Relaxed surfaces of CoBr2 (Pna21)

Miller indices refer to the conventional cell with roughly a = 6.7 Å, b = 7.8 Å, c = 6.4 Å. A slab's termination, or an adsorbate's site, needn't be the most stable one. Unless it was free, the lattice is the bulk crystal's, which may come from another functional.

A (110) slab (24 Br and 12 Co atoms), relaxed in r2SCAN+rVV10:
36
Lattice="6.3849 0 0 0 10.3539 0 0 0 28.8958" pbc="T T F"
Br 3.185 1.866 7.104
Br 0.037 7.305 7.784
Br 3.372 5.404 8.723
Br 0.035 0.736 8.897
Co 2.448 0.883 9.017
Co 5.581 8.954 9.298
Co 5.504 6.031 9.571
Br 3.214 8.994 9.55
Br 0.072 4.004 10.292
Co 2.434 4.239 10.566
Br 3.165 2.046 11.023
Br 6.261 7.719 11.359
Br 3.116 5.654 12.39
Br 6.271 0.79 12.778
Co 5.423 8.982 13.303
Br 3.053 9.185 13.585
Br 6.326 4.434 14.123
Co 2.321 4.603 14.374
Co 5.514 2.227 14.538
Br 3.133 2.396 14.789
Br 6.245 7.999 15.327
Co 2.231 8.202 15.609
Br 3.079 6.04 16.134
Br 6.308 1.177 16.522
Br 3.067 9.464 17.553
Br 6.357 4.784 17.889
Co 5.625 2.591 18.347
Br 3.263 2.826 18.62
Co 2.31 0.799 19.341
Br 0.02 8.19 19.363
Co 2.387 8.23 19.614
Co 5.639 5.948 19.895
Br 3.225 6.094 20.015
Br 0.179 1.426 20.189
Br 3.228 9.878 21.129
Br 6.374 4.964 21.809

A (011) slab (24 Br and 12 Co atoms, net moment 1.3 μB), relaxed in r2SCAN+rVV10 with the first 12 atoms held:
36
Lattice="6.6718 0 0 0 10.1714 0 0 0 27.7002" pbc="T T F"
Br 6.166 3.387 11.98
Br 3.841 8.473 11.98
Co 2.801 0.36 12.618
Co 0.535 5.446 12.618
Br 2.783 4.928 13.239
Br 0.553 10.014 13.239
Co 6.137 1.879 13.843
Co 3.87 6.965 13.843
Br 3.889 1.383 14.481
Br 6.119 6.468 14.481
Br 0.505 2.939 15.72
Br 2.83 8.025 15.72
Br 3.729 2.287 7.015
Br 6.278 7.373 7.015
Br 0.38 3.743 8.045
Br 2.956 8.828 8.045
Co 4.036 0.653 8.722
Co 5.972 5.739 8.722
Co 2.627 3.474 8.799
Co 0.709 8.559 8.799
Br 6.29 0.397 9.451
Br 3.718 5.483 9.451
Br 2.941 1.784 10.605
Br 0.395 6.869 10.605
Br 3.851 4.509 16.866
Br 6.157 9.595 16.866
Co 0.543 1.424 17.646
Co 2.793 6.51 17.646
Br 2.831 0.999 18.147
Br 0.505 6.085 18.147
Co 3.87 3.068 18.815
Co 6.138 8.153 18.815
Br 6.097 2.508 19.435
Br 3.911 7.594 19.435
Br 2.793 4.102 20.523
Br 0.542 9.188 20.523

A (100) slab (16 Br and 8 Co atoms), relaxed in r2SCAN+rVV10:
24
Lattice="6.3849 0 0 0 7.9177 0 0 0 26.3528" pbc="T T F"
Br 6.117 4.233 7.064
Br 0.283 0.252 7.16
Co 0.727 5.987 8.135
Br 2.986 5.356 8.778
Co 5.765 0.958 9.248
Br 3.394 1.191 9.338
Co 2.564 7.082 10.327
Br 0.281 2.836 10.451
Br 0.113 6.835 10.479
Br 3.432 3.045 12.628
Br 3.402 6.996 12.56
Co 5.823 2.896 12.68
Br 0.239 4.885 13.745
Co 2.63 5.035 13.693
Br 0.21 0.935 13.813
Br 3.305 1.095 15.893
Br 3.473 5.095 15.921
Co 5.756 0.848 16.045
Br 0.202 6.739 17.034
Co 2.572 6.972 17.124
Br 6.179 2.574 17.594
Co 3.919 1.944 18.238
Br 3.476 7.678 19.212
Br 2.925 3.698 19.309

A (001) slab (32 Br and 16 Co atoms), relaxed in r2SCAN+rVV10 with the first 12 atoms held:
48
Lattice="6.6718 0 0 0 15.8354 0 0 0 26.8021" pbc="T T F"
Co 0.535 1.004 12.599
Co 3.87 2.955 12.599
Co 0.535 8.921 12.599
Co 3.87 10.873 12.599
Br 2.783 0.99 13.407
Br 6.119 2.969 13.407
Br 2.83 4.958 13.395
Br 6.166 6.918 13.395
Br 2.783 8.908 13.407
Br 6.119 10.886 13.407
Br 2.83 12.876 13.395
Br 6.166 14.836 13.395
Br 2.94 4.664 7.062
Br 6.277 7.21 7.062
Co 2.706 4.989 9.283
Co 6.042 6.887 9.284
Br 0.208 12.805 10.115
Br 3.543 14.91 10.114
Br 0.26 0.879 10.236
Br 0.478 4.959 10.189
Br 3.814 6.917 10.189
Br 3.595 11 10.236
Br 3.7 2.948 10.252
Br 0.363 8.929 10.252
Co 2.441 12.964 10.894
Co 5.776 14.751 10.891
Co 2.84 4.899 15.77
Co 6.176 6.977 15.771
Co 2.527 12.705 15.938
Co 5.861 15.004 15.935
Br 3.59 2.729 16.483
Br 0.255 9.146 16.483
Br 0.221 12.942 16.545
Br 3.557 14.776 16.541
Br 0.34 1.151 16.619
Br 3.677 10.722 16.62
Br 0.631 5.062 16.652
Br 3.968 6.81 16.654
Co 6.472 2.056 18.816
Co 3.141 9.819 18.817
Co 3.678 2.401 18.855
Co 0.346 9.474 18.855
Br 5.264 4.067 19.462
Br 1.932 7.809 19.462
Br 4.888 0.445 19.602
Br 1.555 11.431 19.599
Br 1.723 2.356 20.177
Br 5.063 9.517 20.179

A (012) slab (32 Br and 16 Co atoms, net moment 0.3 μB), relaxed in r2SCAN+rVV10 with the first 19 atoms held:
48
Lattice="6.6718 0 0 0 17.0742 0 0 0 26.6108" pbc="T T F"
Br 3.841 0.36 11.451
Co 2.801 2.516 11.462
Br 6.119 8.902 11.466
Br 0.553 2.201 12.207
Co 6.137 4.326 12.192
Br 2.83 10.751 12.199
Br 3.889 4.036 12.947
Br 6.166 12.569 12.932
Co 0.535 14.725 12.943
Br 0.505 5.886 13.679
Br 2.783 14.41 13.687
Co 3.87 16.534 13.672
Br 3.841 7.704 14.412
Co 2.801 9.859 14.423
Br 6.119 16.245 14.427
Br 2.83 1.02 15.16
Br 0.553 9.544 15.167
Co 6.137 11.669 15.153
Br 3.889 11.379 15.907
Br 6.362 14.874 7.08
Br 3.089 16.724 7.546
Br 6.422 1.581 8.37
Co 0.871 16.545 8.365
Br 3.61 10.091 8.63
Co 4.204 1.13 9.036
Br 3.042 3.214 9.192
Br 0.241 11.711 9.173
Co 5.897 13.852 9.183
Co 2.487 11.751 9.944
Br 3.615 13.851 9.895
Br 6.271 5.279 10.005
Br 2.852 6.917 10.632
Br 0.294 15.535 10.603
Co 3.865 9.042 10.772
Co 0.635 6.853 11.506
Br 6.202 2.897 15.932
Br 0.54 13.171 16.494
Br 2.865 4.684 16.6
Co 3.856 6.867 16.735
Co 0.584 4.564 17.335
Br 6.175 6.681 17.333
Br 3.878 15.034 17.251
Co 2.798 17.032 17.381
Co 6.078 1.794 18.084
Br 2.825 8.341 18.119
Br 0.535 16.775 18.093
Br 3.846 1.512 18.87
Br 0.425 3.48 19.459

A (120) slab (32 Br and 16 Co atoms), relaxed in r2SCAN+rVV10 with the first 18 atoms held:
48
Lattice="6.3849 0 0 0 15.5159 0 0 0 27.6737" pbc="T T F"
Co 5.58 1.75 11.582
Br 3.183 1.773 11.601
Br 3.183 5.642 11.618
Co 5.58 5.615 11.607
Br 3.196 9.485 11.585
Br 3.196 13.364 11.585
Br 6.376 1.622 13.836
Co 2.387 13.296 13.83
Br 6.376 13.269 13.819
Co 2.387 1.645 13.854
Br 0.003 5.547 13.852
Br 0.003 9.426 13.852
Br 3.196 3.586 14.99
Br 3.183 7.51 15.006
Co 5.58 7.488 14.987
Br 3.183 11.38 15.022
Co 5.58 11.352 15.011
Br 3.196 15.223 14.989
Br 0.156 2.22 6.908
Br 0.103 13.759 7.018
Br 3.271 0.28 7.846
Co 5.664 0.286 7.94
Co 2.312 2.464 7.886
Br 3.471 4.361 7.989
Br 3.049 8.046 8.15
Br 3.488 12.023 8.3
Co 5.528 12.994 9.08
Br 6.293 15.271 10.248
Br 0.003 7.436 10.338
Co 2.427 7.566 10.301
Br 0.114 11.229 10.301
Co 2.503 11.381 10.385
Br 0.064 3.627 10.466
Br 0.055 3.516 17.217
Br 0.007 7.354 17.225
Br 0.008 15.056 17.229
Co 2.457 3.602 17.256
Co 2.42 7.526 17.295
Br 6.278 11.248 17.286
Br 3.329 1.632 18.41
Co 5.721 1.6 18.381
Br 3.213 5.494 18.422
Co 5.358 13.116 18.382
Br 3.083 9.359 18.512
Br 2.999 13.282 18.532
Co 1.318 14.787 19.383
Br 0.455 1.271 20.472
Br 6.357 13.161 20.55

A (121) slab (32 Br and 16 Co atoms, net moment 0.5 μB), relaxed in r2SCAN+rVV10 with the first 16 atoms held:
48
Lattice="9.2347 0 0 -0.4057 12.1575 0 0 0 26.5343" pbc="T T F"
Co 4.991 1.724 11.133
Co 6.995 10.861 11.155
Co 7.97 4.221 11.636
Co 5.56 7.242 11.615
Br 9.036 2.589 13.018
Br 6.626 5.628 13.018
Br 4.258 8.656 13.041
Br 1.848 11.683 13.026
Br 5.192 2.047 13.496
Br 2.782 5.073 13.482
Br 0.397 8.088 13.516
Br 7.222 11.127 13.516
Co 0.17 10.381 14.138
Co 2.581 7.36 14.159
Co 3.556 0.72 14.64
Co 1.146 3.741 14.619
Br 8.89 8.76 7.046
Br 2.318 5.745 7.16
Br 0.193 2.457 7.3
Br 2.394 11.674 7.393
Co 0.925 10.041 8.427
Co 1.395 4.052 8.585
Co 1.541 1.062 8.657
Co 2.306 6.633 9.353
Br -0.27 11.668 9.928
Br 6.756 2.921 10.023
Br 0.18 5.534 10.123
Br 4.423 5.819 10.085
Br 2.242 8.879 10.054
Br 2.771 2.511 10.164
Br 7.119 8.593 10.414
Br 4.856 11.628 10.418
Br 2.198 2.097 16.004
Br -0.166 5.178 15.962
Br 6.66 8.114 16.049
Br 4.382 11.346 16.132
Br 7.497 1.781 16.526
Br 5.169 4.754 16.489
Br 2.72 7.741 16.483
Br -0.047 10.8 16.466
Co 6.814 10.332 16.819
Co 7.322 4.061 17.279
Co 4.881 6.999 17.271
Co 5.856 0.647 17.88
Br 4.422 1.934 19.054
Br 6.492 10.995 19.057
Br 7.812 4.435 19.443
Br 4.991 7.418 19.486
